Relaxed structures: amorphous As27Sb23Ge8Te34.4Se7.6

A learned potential made each cell by melting and quenching, and set its density. DFT then relaxed only the atoms.

A cell of the glass (As22Ge6Sb18Se6Te27), relaxed in r2SCAN-D3:
79
Lattice="13.5508 0 0 0 13.5508 0 0 0 13.5508" pbc="T T T"
As 3.253 5.549 0.052
As 1.59 8.197 0.081
Sb 4.628 3.208 0.251
Sb 7.941 8.93 0.444
Te 11.921 3.353 0.602
Ge 9.989 5.062 0.991
As 11.954 8.552 1.517
Sb 12.913 13.166 1.532
Te 3.35 0.971 1.664
Sb 9.992 1.63 1.793
Se 8.233 3.612 1.784
Sb 6.238 0.283 1.964
Se 1.362 11.563 2.103
Te 5.042 11.218 2.24
As 0.74 8.079 2.425
Ge 8.426 11.986 2.359
Te 0.552 5.479 2.618
Te 10.267 6.966 2.761
As 7.19 9.885 2.879
Te 4.969 4.274 3.388
Te 10.789 11.448 3.461
Sb 6.312 6.807 3.595
Te 3.852 8.11 3.672
Ge 3.567 1.062 4.395
As 10.755 1.928 4.406
Sb 2.646 5.451 4.495
Te 1.466 2.577 4.778
Te 6.207 0.786 4.922
Sb 8.667 3.535 5.151
Sb 9.584 13.266 5.311
Te 13.054 9.179 5.387
Se 2.994 12.399 5.359
Te 10.69 5.289 6.212
As 9.358 8.962 6.216
Te 6.611 6.277 6.434
Sb 0.522 12.922 6.477
Te 5.611 10.032 6.803
As 1.643 9.213 6.898
As 8.943 6.863 7.447
As 11.465 9.5 7.42
Te 8.467 2.247 7.704
As 11.184 2.156 7.679
Sb 4.531 12.5 7.722
Te 5.076 2.471 7.841
Sb 0.673 3.495 7.807
Te 11.147 13.042 7.764
Te 3.378 4.649 7.924
Sb 8.083 10.599 7.94
As 1.184 7.153 8.26
As 0.735 10.965 8.383
Te 1.386 0.931 8.637
Sb 12.108 7.254 8.843
As 2.971 10.846 9.384
As 4.568 7.625 9.499
Ge 11.114 2.807 10.101
Sb 8.931 4.427 10.074
Se 6.259 13.044 10.169
Te 8.034 8.928 10.26
Ge 5.623 1.803 10.386
As 2.287 7.679 10.474
Te 13.397 3.987 10.622
As 5.301 5.611 10.705
As 5.531 9.47 10.816
Te 12.086 9.085 11.004
As 2.862 5.244 11.108
Sb 12.984 13.092 11.333
Te 10.382 0.674 11.416
Se 3.584 2.156 11.554
Te 2.632 11.96 11.809
Te 7.52 2.836 11.895
Te 9.371 6.244 12.314
Sb 5.76 12.259 12.72
Sb 12.737 7.147 12.915
As 5.603 6.262 13.108
Se 0.453 1.094 13.153
As 5.364 8.725 13.16
As 12.18 11.355 13.22
Te 8.631 11.62 13.216
Ge 0.993 10.581 13.464

A cell of the glass (As21Ge7Sb19Se6Te28), relaxed in r2SCAN-D3:
81
Lattice="13.6746 0 0 0 13.6746 0 0 0 13.6746" pbc="T T T"
As 3.079 2.646 0.225
As 7.895 10.443 0.382
Sb 0.777 9.522 0.657
Te 6.992 7.234 0.837
As 10.91 7.42 0.819
As 1.433 6.975 1.281
Te 7.156 12.779 1.343
Sb 4.687 9.449 1.356
Te 11.787 3.679 1.828
As 0.907 0.556 1.914
As 2.155 3.92 2.133
Se 2.438 10.799 2.213
Sb 10.649 13.198 2.164
As 8.359 8.912 2.351
Te 12.27 8.993 2.436
As 3.544 7.298 2.513
Te 7.909 3.169 2.554
Se 4.887 1.143 2.666
Sb 5.888 5.164 2.78
As 13.134 12.594 3.031
As 0.299 2.644 3.056
Sb 2.893 13.614 3.742
Ge 3.976 3.172 3.792
Te 6.427 9.689 4.041
As 9.879 11.35 3.973
Te 10.57 1.57 4.126
Sb 7.389 12.449 4.243
Sb 13.628 6.1 4.391
As 0.932 9.586 4.675
As 3.125 8.338 4.755
As 12.645 0.24 5.089
Ge 8.581 4.057 5.064
Te 6.802 6.209 5.159
Se 2.647 1.852 5.472
Te 2.55 5.937 5.728
As 11.427 11.88 5.841
Te 12.33 4.112 5.872
Te 7.03 2.051 6.004
Te 12.958 8.184 6.211
Te 4.187 11.525 6.185
Sb 1.381 11.624 6.445
Se 7.674 12.022 7.284
Sb 0.862 3.561 7.525
Sb 10.012 13.093 7.823
Ge 1.543 7.49 7.89
As 7.817 9.628 7.857
As 10.252 9.563 7.923
Se 9.995 3.573 8.08
Te 4.723 7.844 8.129
Te 13.305 1.265 8.618
As 4.588 10.472 8.574
Sb 7.861 2.186 8.658
Te 9.961 7.177 8.976
Te 5.042 0.434 9.132
Sb 1.894 10.542 9.112
Te 6.356 4.584 9.216
Te 0.27 5.642 9.364
As 10.244 11.234 9.77
Ge 12.735 10.971 9.927
Sb 11.6 3.202 10.064
As 7.441 9.881 10.342
Sb 2.335 13.19 10.412
Sb 4.686 2.933 10.665
Sb 5.751 7.688 10.754
As 8.791 7.953 11.149
Se 12.822 8.812 11.13
Te 10.53 0.921 11.355
Ge 6.344 13.186 11.371
Te 1.133 2.794 12.034
Te 9.893 4.838 12.216
Te 3.509 9.009 12.176
Te 0.045 12.258 12.15
Ge 10.806 8.775 12.421
Sb 2.217 6.436 12.468
Te 3.98 12.571 12.604
Te 6.536 2.044 12.657
Sb 12.888 1.078 13.233
Te 4.45 4.874 13.182
Te 10.329 11.178 13.315
Ge 9.234 2.44 13.389
Sb 12.438 5.512 13.417

A cell of the glass (As22Ge6Sb18Se6Te28), relaxed in r2SCAN-D3:
80
Lattice="13.6175 0 0 0 13.6175 0 0 0 13.6175" pbc="T T T"
Sb 9.542 1.424 0.052
Te 8.868 4.356 0.167
Ge 12.811 12.934 0.378
Te 11.746 5.914 0.842
Te 12.147 1.887 1.048
Te 3.532 8.558 1.254
As 5.481 3.1 1.556
Ge 11.556 8.438 1.685
Se 6.857 10.716 1.692
Te 1.32 12.103 1.805
As 4.701 5.521 1.88
Sb 0.547 5.659 2.398
Te 6.98 6.726 2.639
Te 0.45 8.601 2.62
Te 1.845 2.596 2.754
As 7.408 3.316 3.086
Te 7.674 0.643 3.233
Sb 5.385 9.141 3.153
Te 9.663 8.925 3.437
As 1.186 0.174 3.718
Te 11.095 12.89 4.491
Se 3.401 13.235 4.506
Te 2.693 5.888 4.93
As 5.663 3.054 4.995
Te 12.178 5.237 5.082
As 6.748 11.627 5.191
As 12.673 11.014 5.33
As 5.226 5.446 5.51
As 13.256 7.609 5.466
Ge 11.223 9.002 5.521
Sb 1.327 3.421 5.576
Ge 12.362 1.521 5.697
Sb 8.542 13.519 5.839
Te 2.981 9.499 6.071
Se 7.557 3.254 6.508
Te 7.391 9.444 6.519
Sb 3.115 12.226 6.916
As 5.667 13.064 6.9
Te 3.517 2.232 7.139
Se 0.268 0.372 7.27
Te 9.026 6.37 7.27
Se 10.756 2.377 7.564
Sb 4.996 8.546 7.772
Sb 4.323 4.775 7.945
As 10.26 8.667 7.889
Sb 13.207 11.523 7.885
Sb 11.782 4.867 8.119
Ge 1.84 6.284 8.118
Te 12.82 7.91 8.357
Se 0.775 3.983 8.484
Te 10.664 12.177 8.826
As 6.611 11.947 8.93
Sb 6.69 3.512 9.006
Sb 11.939 1.037 9.67
As 8.139 5.76 9.675
Te 4.539 10.544 9.738
As 6.104 0.443 10.091
As 3.627 0.248 10.461
Te 2.617 7.609 10.522
As 6.705 7.593 10.468
Sb 9.384 1.742 10.796
As 4.771 6.125 10.887
As 13.06 3.908 10.976
Te 3.449 2.812 11.093
Sb 10.456 4.376 11.107
Te 10.281 8.25 11.246
Te 0.452 13.309 11.635
Sb 7.95 11.232 11.811
Sb 13.543 6.673 11.998
Te 0.31 9.754 12.487
As 6.633 13.531 12.454
Sb 1.057 2.424 12.595
Te 4.108 12.814 12.836
As 6.493 3.67 12.923
Sb 7.808 7.609 13.107
Ge 11.428 9.646 13.062
As 5.597 6.02 13.237
As 6.193 9.798 13.205
Te 1.958 5.421 13.533
Te 10.166 11.932 13.574

A cell of the glass (As21Ge6Sb19Se6Te27), relaxed in r2SCAN-D3:
79
Lattice="13.5617 0 0 0 13.5617 0 0 0 13.5617" pbc="T T T"
Te 11.047 2.074 0.162
Te 5.36 10.916 0.161
As 7.524 4.059 0.41
Ge 13.437 0.709 0.508
Te 9.943 4.962 0.475
As 4.372 4.852 0.62
Te 0.178 4.75 0.731
Sb 9.689 12.63 0.718
As 6.456 6.19 0.939
Ge 7.876 10.53 0.961
Sb 9.687 8.297 1.064
As 1.606 10.14 1.271
Sb 4.021 0.374 1.426
As 6.704 0.631 1.809
Sb 2.646 6.679 1.817
Te 11.297 10.651 1.822
Te 12.313 7.273 2.196
Ge 3.909 10.164 2.201
As 6.831 2.935 2.74
Te 0.185 12.884 2.925
As 0.807 8.632 3.009
Te 2.761 2.313 3.08
Se 4.56 8.128 3.173
As 4.119 12.277 3.515
As 9.171 3.163 3.606
Te 7.458 10.686 3.599
Te 9.662 0.527 3.724
Te 12.531 3.621 3.798
As 6.457 13.131 4.052
Sb 12.415 1.121 4.758
Sb 2.392 5.24 4.814
Te 7.941 7.436 4.842
As 5.024 4.893 5.079
Sb 9.881 11.388 5.203
Sb 5.053 2.257 5.296
Sb 2.158 12.879 5.255
Te 1.606 10.161 5.806
As 9.974 8.633 5.929
Ge 8.709 3.605 6.133
Te 12.223 7.293 6.118
As 2.197 7.156 6.725
Sb 1.167 3.653 6.918
Ge 7.751 5.782 6.868
As 4.618 7.736 6.922
As 7.933 12.004 6.912
Te 7.056 2.094 7.421
As 5.337 5.428 7.445
Se 4.486 11.909 7.354
Te 10.89 3.274 7.535
Te 3.329 2.021 7.561
Te 10.017 13.281 7.867
As 7.291 9.9 8.09
Te 0.256 13.063 8.301
As 9.529 8.87 8.36
Sb 11.562 5.861 8.457
Se 1.77 5.616 8.554
Sb 2.5 10.613 8.554
As 8.992 6.548 8.873
Sb 11.865 11.023 8.887
Te 4.249 8.405 9.413
Sb 5.41 13.179 9.483
Se 13.476 8.998 9.827
Te 7.276 11.163 10.396
Te 1.049 2.547 10.745
Ge 1.218 13.517 10.692
Sb 10.536 1.43 10.93
Se 4.842 3.494 10.862
Sb 7.316 3.836 11.139
Se 3.397 12.477 11.087
Sb 11.098 12.208 11.535
Te 7.825 1.061 11.623
Te 13.263 5.667 11.687
As 4.051 5.691 11.886
Te 10.028 8.494 11.871
Te 6.32 7.063 11.996
Sb 12.99 8.424 12.33
As 0.045 12.314 12.478
Te 2.558 8.291 12.985
Sb 1.868 2.542 13.513

A cell of the glass (As22Ge7Sb18Se6Te28), relaxed in r2SCAN-D3:
81
Lattice="13.6639 0 0 0 13.6639 0 0 0 13.6639" pbc="T T T"
Te 7.113 0.007 0.029
Sb 5.824 2.533 0.03
Se 0.001 8.007 0.616
Te 11.875 5.048 0.69
Sb 11.791 1.771 0.812
Te 9.304 4.199 1.602
Sb 5.304 7.139 1.697
Te 11.44 12.739 1.654
As 5.222 12.811 1.748
Se 10.533 8.78 2.174
Te 3.893 9.535 2.225
As 1.831 4.565 2.311
Te 1.637 0.188 2.361
As 4.453 1.336 2.7
Sb 1.262 7.647 3.034
Sb 8.253 9.787 3.009
As 8.242 0.181 3.207
Te 4.279 4.938 3.201
Te 6.922 2.444 3.253
Ge 1.302 2.484 3.663
As 6.471 12.27 3.815
Te 13.648 10.097 3.908
Te 12.343 2.466 4.113
Te 6.94 7.455 4.066
Te 12.889 5.924 4.17
As 12.025 13.531 4.16
Sb 11.544 8.387 4.604
Sb 4.604 9.565 5.045
Sb 4.641 0.285 5.177
Te 2.574 12.004 5.185
Te 9.675 10.865 5.317
Sb 9.573 0.381 5.541
Se 2.974 7.737 5.63
Te 2.631 2.575 5.863
Te 9.222 3.274 6.238
As 6.616 3.253 6.374
Te 9.309 6.736 6.699
Ge 1.231 9.87 6.682
Sb 0.362 13.601 7.066
Sb 1.089 5.606 7.228
As 6.509 9.454 7.449
Sb 9.148 9.423 7.681
Se 13.093 11.315 7.681
As 7.708 13.149 7.679
As 6.012 1.264 7.864
Te 13.152 7.915 7.872
Te 12.677 3.905 8.05
As 4.466 6.211 8.224
As 5.733 11.707 8.152
Te 11.367 0.895 8.436
As 3.115 9.759 8.603
Sb 6.483 4.531 8.711
Te 2.235 0.369 9.176
As 2.581 5.234 9.471
Sb 8.499 6.386 9.481
Sb 5.947 8.045 9.632
Ge 1.252 8.641 9.712
Ge 9.137 0.09 9.823
As 6.726 2.237 10.046
Ge 2.588 11.625 10.082
As 13.308 3.736 10.575
As 6.169 12.292 10.571
As 12.494 1.343 10.819
As 7.671 10.302 10.885
Te 10.038 11.445 10.896
As 1.453 6.667 11.14
As 9.556 3.487 11.155
Te 0.311 10.68 11.164
Te 4.409 2.412 11.262
Te 10.949 7.624 11.389
Ge 11.42 4.965 11.763
Se 4.173 11.767 11.883
As 10.407 1.381 12.095
Se 7.051 6.038 12.267
Te 3.459 7.769 12.39
Ge 8.016 3.938 12.984
Sb 0.82 1.103 13.492
Te 2.021 3.648 13.524
Sb 9.012 7.39 13.535
Te 7.435 9.818 13.462
Sb 1.757 9.724 13.587

A cell of the glass (As22Ge6Sb18Se6Te27), relaxed in r2SCAN-D3:
79
Lattice="13.5508 0 0 0 13.5508 0 0 0 13.5508" pbc="T T T"
Se 9.756 1.203 0.002
Ge 10.786 9.061 0.048
Sb 13.433 5.295 0.335
Te 6.927 8.406 0.357
Sb 7.275 1.511 0.716
Te 1.18 2.787 0.728
Te 2.931 10.211 1.004
Te 7.301 4.273 1.174
Te 12.835 12.056 1.156
Sb 5.31 11.573 1.711
Te 11.179 4.525 1.905
Se 8.802 11.424 1.863
Sb 1.29 7.348 2.069
As 11.772 8.562 2.222
Te 3.956 6.265 2.339
As 2.946 12.58 2.512
Sb 12.029 1.915 2.566
Te 4.115 1.836 3.071
Sb 11.11 10.949 3.091
Te 7.598 0.805 3.509
Sb 2.396 4.098 3.52
As 5.481 9.695 3.592
Te 7.937 7.637 3.837
Sb 10.668 6.906 4.112
As 3.124 9.503 4.342
Ge 9.956 1.686 4.366
Te 0.352 6.298 4.563
Te 13.507 2.296 4.92
Sb 5.889 2.944 4.937
As 3.111 11.889 4.906
As 6.142 11.286 5.362
As 8.563 10.644 5.526
Te 9.329 3.872 5.662
Ge 5.129 6.436 5.676
Sb 0.632 12.485 5.882
As 0.154 8.542 6.044
Te 3.443 4.343 6.137
Te 10.805 13.497 6.15
Se 11.284 8.611 6.19
As 7.964 8.382 6.421
As 3.789 8.441 6.477
Te 6.043 1.009 7.001
Te 2.328 0.886 7.131
As 5.869 9.608 7.144
Sb 11.72 4.236 7.173
As 8.836 12.256 7.427
As 0.37 7.159 8.091
Se 5.873 6.162 8.181
As 0.975 2.904 8.402
Te 0.955 11.129 8.385
Sb 7.274 3.003 8.54
As 3.313 12.348 8.547
Sb 10.815 10.88 8.742
Te 9.707 5.486 8.807
As 12.172 2.134 8.858
As 2.504 8.012 9.007
Sb 3.647 5.582 9.331
Te 9.084 1.122 9.681
Se 9.037 9.221 9.669
As 12.868 8.641 9.753
Ge 10.706 7.509 10.037
Ge 4.654 0.372 10.262
As 4.726 10.36 10.416
Se 1.907 2.775 10.577
Te 6.591 12.111 10.76
Te 5.812 2.875 11.031
As 12.079 3.429 11.018
Sb 6.109 8.124 11.211
Te 11.023 12.279 11.232
Te 1.157 7.576 11.427
Ge 9.764 2.704 11.658
Sb 2.546 11.198 11.874
Sb 0.111 1.463 11.968
Sb 7.91 4.704 12.03
Te 4.156 6.304 12.075
Te 10.584 6.713 12.498
As 12.555 10.525 12.538
Te 3.5 0.11 12.692
As 8.668 10.3 13.309
